Relaxed surfaces of NaTi3N4 (R-3m)

Miller indices refer to the conventional cell with roughly a = 3.0 Å, c = 31.8 Å. A slab's termination, or an adsorbate's site, needn't be the most stable one. Unless it was free, the lattice is the bulk crystal's, which may come from another functional.

A (01-18) slab (20 N, 5 Na and 15 Ti atoms), relaxed in r2SCAN:
40
Lattice="3.01 0 0 0 12.5999 0 0 0 23.9961" pbc="T T F"
N 0 3.375 7.369
Na 1.505 5.437 7.356
N 0 0.513 7.679
Ti 1.505 2.267 7.654
N 0 7.472 7.828
N 0 10.29 7.753
Ti 1.505 8.742 7.914
Ti 1.505 11.757 7.85
N 1.505 2.081 9.612
Na 0 4.017 9.749
Ti 0 0.831 9.842
Ti 0 7.155 9.827
N 1.505 11.8 9.803
N 1.505 8.784 9.881
Ti 0 10.277 9.913
N 1.505 5.908 10
N 0 0.604 11.8
Na 1.505 2.533 11.998
Ti 1.505 5.737 11.996
N 0 7.316 11.998
Ti 1.505 8.833 11.998
N 0 10.351 11.998
Ti 1.505 11.929 12
N 0 4.462 12.196
N 1.505 11.759 13.996
Ti 0 7.39 14.083
N 1.505 8.883 14.115
Na 0 1.049 14.247
Ti 0 4.236 14.154
N 1.505 5.866 14.193
Ti 0 10.512 14.169
N 1.505 2.986 14.384
Ti 1.505 5.91 16.146
Ti 1.505 8.924 16.082
N 0 7.377 16.243
N 0 10.195 16.168
Ti 1.505 2.8 16.342
N 0 4.553 16.317
N 0 1.692 16.627
Na 1.505 12.23 16.64

A (0001) slab (8 N, 2 Na and 6 Ti atoms), relaxed in r2SCAN:
16
Lattice="3.01 0 0 0 5.2134 0 0 0 25.329" pbc="T T F"
Na 0 5.196 7.542
N 1.505 0.855 9.156
N 0 3.496 9.2
Ti 0 1.763 10.049
Ti 1.505 4.335 10.113
N 0 0.005 11.475
N 1.505 2.601 11.453
Ti 1.505 0.869 12.664
Ti 0 3.476 12.664
N 0 1.733 13.854
N 1.505 4.35 13.876
Ti 1.505 2.616 15.216
Ti 0 5.188 15.28
N 0 3.455 16.129
N 1.505 0.883 16.173
Na 0 1.755 17.787

A (0 1 -1 11) slab (48 N, 12 Na and 36 Ti atoms), relaxed in r2SCAN:
96
Lattice="6.0199 0 0 1.505 14.2053 0 0 0 26.3904" pbc="T T F"
Na 6.021 0.493 7.177
N 1.496 2.071 7.941
N 4.527 2.07 7.939
Ti 3.01 3.257 8.182
Ti 6.022 3.36 8.238
N 1.505 4.843 8.255
N 4.518 4.84 8.262
Ti 3.011 6.237 8.596
Ti 6.022 6.294 8.589
N 1.499 7.634 8.63
N 4.523 7.634 8.624
N 1.508 10.488 8.75
N 4.516 10.48 8.765
Ti 3.012 9.337 8.875
Ti 6.023 9.338 8.88
Na 3.037 12.406 9.18
Na 5.996 12.41 9.177
N 3.011 0.132 9.82
N 6.021 0.128 9.75
Ti 1.513 1.364 9.791
Ti 4.507 1.373 9.79
N 3.012 3.002 10.137
N 6.021 3.012 10.158
Ti 1.515 4.494 10.403
Ti 4.507 4.5 10.397
N 3.012 6.01 10.539
N 6.02 6.004 10.529
Ti 1.51 7.597 10.823
Ti 4.514 7.595 10.825
N 3.011 8.872 10.781
N 6.022 8.873 10.787
Na 4.522 10.741 11.239
Na 1.501 10.751 11.229
N 3.008 12.595 11.742
N 6.022 12.603 11.732
Ti 4.52 13.844 11.772
Ti 1.496 13.854 11.783
N 1.505 1.265 12.031
N 4.517 1.252 12.044
Ti 3.005 2.695 12.226
Ti 6.022 2.747 12.195
N 1.505 4.202 12.483
N 4.515 4.199 12.473
Ti 3.01 5.748 12.665
Ti 6.024 5.803 12.722
N 1.499 7.071 12.72
N 4.523 7.072 12.719
Na 3.008 8.934 13.197
Na 6.022 8.953 13.193
N 1.511 10.816 13.67
N 4.507 10.816 13.672
Ti 3.006 12.085 13.669
Ti 6.02 12.139 13.725
N 1.505 13.686 13.907
N 4.515 13.689 13.918
Ti 1.503 0.935 14.195
Ti 4.52 0.987 14.165
N 3.008 2.43 14.346
N 6.02 2.417 14.359
Ti 1.514 4.034 14.607
Ti 4.51 4.044 14.619
N 6.022 5.292 14.648
N 3.008 5.284 14.658
Na 1.509 7.137 15.162
Na 4.508 7.146 15.151
N 3.008 9.014 15.603
N 6.019 9.016 15.61
Ti 1.5 10.29 15.568
Ti 4.516 10.293 15.565
N 3.01 11.883 15.862
N 6.018 11.877 15.852
Ti 1.495 13.393 15.987
Ti 4.523 13.387 15.993
N 1.504 0.67 16.232
N 4.513 0.68 16.254
Ti 3.018 2.309 16.6
Ti 6.012 2.318 16.599
N 1.504 3.554 16.64
N 4.514 3.55 16.57
Na 3.034 5.477 17.214
Na 5.993 5.481 17.211
Ti 3.007 8.549 17.511
Ti 6.017 8.551 17.516
N 1.502 7.4 17.64
N 4.514 7.407 17.626
N 1.511 10.254 17.76
N 4.506 10.254 17.766
Ti 3.007 11.593 17.801
Ti 6.019 11.651 17.795
N 1.505 13.045 18.135
N 4.512 13.047 18.128
Ti 1.503 0.322 18.153
Ti 4.515 0.425 18.208
N 6.029 1.612 18.45
N 2.997 1.612 18.451
Na 1.504 3.189 19.213

A (0 1 -1 11) slab (24 N, 6 Na and 18 Ti atoms), relaxed in r2SCAN with the first 19 atoms held:
48
Lattice="3.01 0 0 1.505 14.2053 0 0 0 25.8605" pbc="T T F"
Na 1.505 3.682 10.737
N 3.01 5.56 11.27
Ti 1.505 6.848 11.267
N 3.01 8.428 11.53
Ti 1.505 9.908 11.701
N 3.01 11.388 11.873
N 1.505 0.05 12.132
Ti 1.505 12.968 12.135
Na 3.01 1.928 12.665
N 1.505 3.806 13.199
Ti 3.01 5.094 13.195
N 1.505 6.674 13.458
Ti 3.01 8.154 13.629
N 1.505 9.634 13.801
Ti 3.01 11.214 14.064
N 1.505 12.502 14.06
Na 1.505 0.174 14.594
N 3.01 2.052 15.127
Ti 1.505 3.34 15.124
N 3.01 9.23 7.446
Ti 1.505 10.417 7.639
N 3.01 12.001 7.712
Ti 1.505 13.424 8.016
N 1.505 0.591 8.063
N 1.505 3.45 8.216
Ti 3.01 2.317 8.316
Na 3.01 5.441 8.456
Ti 3.01 8.522 9.247
N 1.505 7.293 9.328
N 1.505 10.172 9.605
Ti 3.01 11.657 9.828
N 1.505 13.164 9.955
Ti 1.505 0.573 10.24
N 3.01 1.834 10.229
N 3.01 4.904 15.394
Ti 1.505 6.415 15.517
N 3.01 7.896 15.726
Ti 1.505 9.487 16.019
N 3.01 10.771 16.056
Na 1.505 12.725 16.587
Ti 3.01 1.558 17.014
N 1.505 0.408 17.101
N 1.505 3.279 17.292
Ti 3.01 4.654 17.342
N 1.505 6.086 17.662
Ti 3.01 7.6 17.673
N 1.505 8.881 17.963
Na 3.01 10.499 18.616
